Relaxed structures from a DFT study of Ti on Fe's site in Fe (Im-3m)

They can include metastable forms and reference structures, such as a clean host or a free molecule. Learned potentials proposed many of the starting structures, and made any amorphous part.

A periodic cell (Fe127Ti, net moment 281.2 μB), relaxed in RPBE:
128
Lattice="0 11.4422 0 11.4422 0 0 0 0 -11.4422" pbc="T T T"
Fe 5.721 5.721 -11.441
Fe 4.293 1.432 -10.013
Fe 7.149 1.432 -10.013
Fe 1.454 1.454 -10.036
Fe 9.988 1.454 -10.036
Fe 1.432 4.293 -10.013
Fe 4.293 4.293 -10.013
Fe 7.149 4.293 -10.013
Fe 10.01 4.293 -10.013
Fe 1.432 7.149 -10.013
Fe 4.293 7.149 -10.013
Fe 7.149 7.149 -10.013
Fe 10.01 7.149 -10.013
Fe 1.454 9.988 -10.036
Fe 4.293 10.01 -10.013
Fe 7.149 10.01 -10.013
Fe 9.988 9.988 -10.036
Ti 0 0 -8.582
Fe 2.866 0 -8.582
Fe 5.721 0 -8.582
Fe 8.576 0 -8.582
Fe 0 2.866 -8.582
Fe 2.865 2.865 -8.582
Fe 5.721 2.862 -8.582
Fe 8.577 2.865 -8.582
Fe 0 5.721 -8.582
Fe 2.862 5.721 -8.582
Fe 5.721 5.721 -8.582
Fe 8.58 5.721 -8.582
Fe 0 8.576 -8.582
Fe 2.865 8.577 -8.582
Fe 5.721 8.58 -8.582
Fe 8.577 8.577 -8.582
Fe 4.293 4.293 -7.151
Fe 7.149 4.293 -7.151
Fe 4.293 7.149 -7.151
Fe 7.149 7.149 -7.151
Fe 4.293 1.432 -7.15
Fe 7.149 1.432 -7.15
Fe 1.454 1.454 -7.127
Fe 9.988 1.454 -7.127
Fe 1.432 4.293 -7.15
Fe 10.01 4.293 -7.15
Fe 1.432 7.149 -7.15
Fe 10.01 7.149 -7.15
Fe 1.454 9.988 -7.127
Fe 4.293 10.01 -7.15
Fe 7.149 10.01 -7.15
Fe 9.988 9.988 -7.127
Fe 0 0 -5.715
Fe 2.865 0 -5.716
Fe 5.721 0 -5.719
Fe 8.577 0 -5.716
Fe 0 2.865 -5.716
Fe 2.871 2.871 -5.71
Fe 5.721 2.863 -5.719
Fe 8.571 2.871 -5.71
Fe 0 5.721 -5.719
Fe 2.863 5.721 -5.719
Fe 5.721 5.721 -5.722
Fe 8.579 5.721 -5.719
Fe 0 8.577 -5.716
Fe 2.871 8.571 -5.71
Fe 5.721 8.579 -5.719
Fe 8.571 8.571 -5.71
Fe 1.432 1.432 -4.289
Fe 4.293 1.431 -4.288
Fe 7.149 1.431 -4.288
Fe 10.01 1.432 -4.289
Fe 1.431 4.293 -4.288
Fe 4.297 4.297 -4.284
Fe 7.145 4.297 -4.284
Fe 10.011 4.293 -4.288
Fe 1.431 7.149 -4.288
Fe 4.297 7.145 -4.284
Fe 7.145 7.145 -4.284
Fe 10.011 7.149 -4.288
Fe 1.432 10.01 -4.289
Fe 4.293 10.011 -4.288
Fe 7.149 10.011 -4.288
Fe 10.01 10.01 -4.289
Fe 0 0 -2.861
Fe 2.862 0 -2.861
Fe 5.721 0 -2.861
Fe 8.58 0 -2.861
Fe 0 2.862 -2.861
Fe 2.863 2.863 -2.861
Fe 5.721 2.859 -2.861
Fe 8.579 2.863 -2.861
Fe 0 5.721 -2.861
Fe 2.859 5.721 -2.861
Fe 5.721 5.721 -2.861
Fe 8.583 5.721 -2.861
Fe 0 8.58 -2.861
Fe 2.863 8.579 -2.861
Fe 5.721 8.583 -2.861
Fe 8.579 8.579 -2.861
Fe 1.432 1.432 -1.432
Fe 4.293 1.431 -1.433
Fe 7.149 1.431 -1.433
Fe 10.01 1.432 -1.432
Fe 1.431 4.293 -1.433
Fe 4.297 4.297 -1.437
Fe 7.145 4.297 -1.437
Fe 10.011 4.293 -1.433
Fe 1.431 7.149 -1.433
Fe 4.297 7.145 -1.437
Fe 7.145 7.145 -1.437
Fe 10.011 7.149 -1.433
Fe 1.432 10.01 -1.432
Fe 4.293 10.011 -1.433
Fe 7.149 10.011 -1.433
Fe 10.01 10.01 -1.432
Fe 0 0 -0.006
Fe 2.865 0 -0.005
Fe 5.721 0 -0.002
Fe 8.577 0 -0.005
Fe 0 2.865 -0.005
Fe 2.871 2.871 -0.011
Fe 5.721 2.863 -0.002
Fe 8.571 2.871 -0.011
Fe 0 5.721 -0.002
Fe 2.863 5.721 -0.002
Fe 8.579 5.721 -0.002
Fe 0 8.577 -0.005
Fe 2.871 8.571 -0.011
Fe 5.721 8.579 -0.002
Fe 8.571 8.571 -0.011

A periodic cell (Fe127Ti, net moment 264.5 μB), relaxed in PBEsol:
128
Lattice="0 11.1466 0 11.1466 0 0 0 0 -11.1466" pbc="T T T"
Fe 1.416 1.416 -9.776
Fe 4.182 1.395 -9.755
Fe 6.965 1.395 -9.755
Fe 9.73 1.416 -9.776
Fe 1.395 4.182 -9.755
Fe 4.182 4.182 -9.754
Fe 6.964 4.182 -9.754
Fe 9.751 4.182 -9.755
Fe 1.395 6.965 -9.755
Fe 4.182 6.964 -9.754
Fe 6.964 6.964 -9.754
Fe 9.751 6.965 -9.755
Fe 1.416 9.73 -9.776
Fe 9.73 9.73 -9.776
Fe 4.182 9.751 -9.755
Fe 6.965 9.751 -9.755
Ti 0 0 -8.36
Fe 2.796 0 -8.36
Fe 5.573 0 -8.36
Fe 8.351 0 -8.36
Fe 0 2.796 -8.36
Fe 2.791 2.791 -8.36
Fe 5.573 2.788 -8.36
Fe 8.355 2.791 -8.36
Fe 0 5.573 -8.36
Fe 2.788 5.573 -8.36
Fe 5.573 5.573 -8.36
Fe 8.359 5.573 -8.36
Fe 0 8.351 -8.36
Fe 2.791 8.355 -8.36
Fe 5.573 8.359 -8.36
Fe 8.355 8.355 -8.36
Fe 4.182 1.395 -6.965
Fe 6.965 1.395 -6.965
Fe 1.395 4.182 -6.965
Fe 4.182 4.182 -6.966
Fe 6.964 4.182 -6.966
Fe 9.751 4.182 -6.965
Fe 1.395 6.965 -6.965
Fe 4.182 6.964 -6.966
Fe 6.964 6.964 -6.966
Fe 9.751 6.965 -6.965
Fe 4.182 9.751 -6.965
Fe 6.965 9.751 -6.965
Fe 1.416 1.416 -6.944
Fe 9.73 1.416 -6.944
Fe 1.416 9.73 -6.944
Fe 9.73 9.73 -6.944
Fe 0 0 -5.564
Fe 2.791 0 -5.569
Fe 5.573 0 -5.572
Fe 8.355 0 -5.569
Fe 0 2.791 -5.569
Fe 2.796 2.796 -5.564
Fe 5.573 2.789 -5.571
Fe 8.35 2.796 -5.564
Fe 0 5.573 -5.572
Fe 2.789 5.573 -5.571
Fe 5.573 5.573 -5.573
Fe 8.358 5.573 -5.571
Fe 0 8.355 -5.569
Fe 2.796 8.35 -5.564
Fe 5.573 8.358 -5.571
Fe 8.35 8.35 -5.564
Fe 1.395 1.395 -4.178
Fe 4.182 1.394 -4.178
Fe 6.964 1.394 -4.178
Fe 9.751 1.395 -4.178
Fe 1.394 4.182 -4.178
Fe 4.185 4.185 -4.175
Fe 6.961 4.185 -4.175
Fe 9.752 4.182 -4.178
Fe 1.394 6.964 -4.178
Fe 4.185 6.961 -4.175
Fe 6.961 6.961 -4.175
Fe 9.752 6.964 -4.178
Fe 1.395 9.751 -4.178
Fe 4.182 9.752 -4.178
Fe 6.964 9.752 -4.178
Fe 9.751 9.751 -4.178
Fe 0 0 -2.787
Fe 2.788 0 -2.787
Fe 5.573 0 -2.787
Fe 8.359 0 -2.787
Fe 0 2.788 -2.787
Fe 2.789 2.789 -2.787
Fe 5.573 2.787 -2.787
Fe 8.358 2.789 -2.787
Fe 0 5.573 -2.787
Fe 2.787 5.573 -2.787
Fe 5.573 5.573 -2.787
Fe 8.36 5.573 -2.787
Fe 0 8.359 -2.787
Fe 2.789 8.358 -2.787
Fe 5.573 8.36 -2.787
Fe 8.358 8.358 -2.787
Fe 1.395 1.395 -1.395
Fe 4.182 1.394 -1.395
Fe 6.964 1.394 -1.395
Fe 9.751 1.395 -1.395
Fe 1.394 4.182 -1.395
Fe 4.185 4.185 -1.399
Fe 6.961 4.185 -1.399
Fe 9.752 4.182 -1.395
Fe 1.394 6.964 -1.395
Fe 4.185 6.961 -1.399
Fe 6.961 6.961 -1.399
Fe 9.752 6.964 -1.395
Fe 1.395 9.751 -1.395
Fe 4.182 9.752 -1.395
Fe 6.964 9.752 -1.395
Fe 9.751 9.751 -1.395
Fe 0 0 -0.009
Fe 2.791 0 -0.005
Fe 5.573 0 -0.001
Fe 8.355 0 -0.005
Fe 0 2.791 -0.005
Fe 2.796 2.796 -0.01
Fe 5.573 2.789 -0.002
Fe 8.35 2.796 -0.01
Fe 0 5.573 -0.001
Fe 2.789 5.573 -0.002
Fe 5.573 5.573 0
Fe 8.358 5.573 -0.002
Fe 0 8.355 -0.005
Fe 2.796 8.35 -0.01
Fe 5.573 8.358 -0.002
Fe 8.35 8.35 -0.01
